Relaxed point defects in Y2HfS5 (Pnma)

Each is one defect in a periodic cell, named by the atoms that it adds and removes. Nearby atoms may have rearranged, and its site needn't be the most stable one. Unless it was free, the lattice is the bulk crystal's, which may come from another functional.

One Hf vacancy (Hf7S40Y16), relaxed in r2SCAN:
63
Lattice="0 7.7358 -7.2577 0 7.7358 7.2577 11.5455 15.4715 0" pbc="T T T"
S 7.832 17.427 -6.021
S 2.252 9.688 -4.912
S 10.477 23.426 -4.837
Hf 11.447 21.285 -4.229
S 5.74 13.538 -4.018
Y 7.813 15.478 -3.777
Y 7.837 19.372 -3.771
Y 3.882 11.506 -3.524
Y 3.701 15.459 -3.434
S 5.802 17.411 -3.225
S 0.439 9.514 -2.45
S 1.058 4.185 -2.447
S 1.192 7.581 -2.438
S 9.486 21.276 -2.427
S 9.168 17.419 -2.247
S 3.465 9.734 -1.353
S 3.377 17.388 -1.366
S 6.768 11.965 -1.207
S 3.558 13.46 -1.226
S 6.852 15.194 -1.169
S 6.891 19.61 -1.155
S 6.784 22.863 -1.195
Hf 5.956 9.678 -0.598
Hf 5.858 17.402 -0.554
S 0.054 1.938 -0.384
S 0.086 9.714 -0.372
Y 9.387 23.247 -0.212
Y 9.371 27.069 -0.183
Y 9.515 15.472 -0.137
Y 9.534 19.344 -0.091
Y 2.05 3.833 0.248
Y 2.186 7.688 0.193
Y 2.039 15.481 0.214
Y 2.183 11.603 0.324
S 0.015 13.435 0.298
S 11.534 21.402 0.333
Hf 5.696 13.524 0.542
Hf 5.727 21.273 0.544
S 4.716 15.726 1.122
S 4.75 19.064 1.138
S 4.725 8.01 1.186
S 4.752 11.306 1.21
S 7.909 17.413 1.203
S 8.132 13.517 1.358
S 8.169 21.318 1.373
S 2.392 13.565 2.32
S 2.32 5.682 2.406
S 2.101 9.658 2.442
S 10.406 23.607 2.39
S 10.472 26.793 2.424
S 10.541 19.177 2.525
Hf 11.365 21.43 2.953
S 5.741 13.544 3.251
Y 7.92 15.468 3.458
Y 7.933 19.356 3.466
Y 3.729 11.6 3.847
Y 3.807 15.546 3.752
S 5.859 17.391 3.941
Hf 0.054 9.7 4.181
S 1.005 7.426 4.772
S 9.484 21.313 4.825
S 8.865 17.429 5.167
S 3.666 13.517 6.085
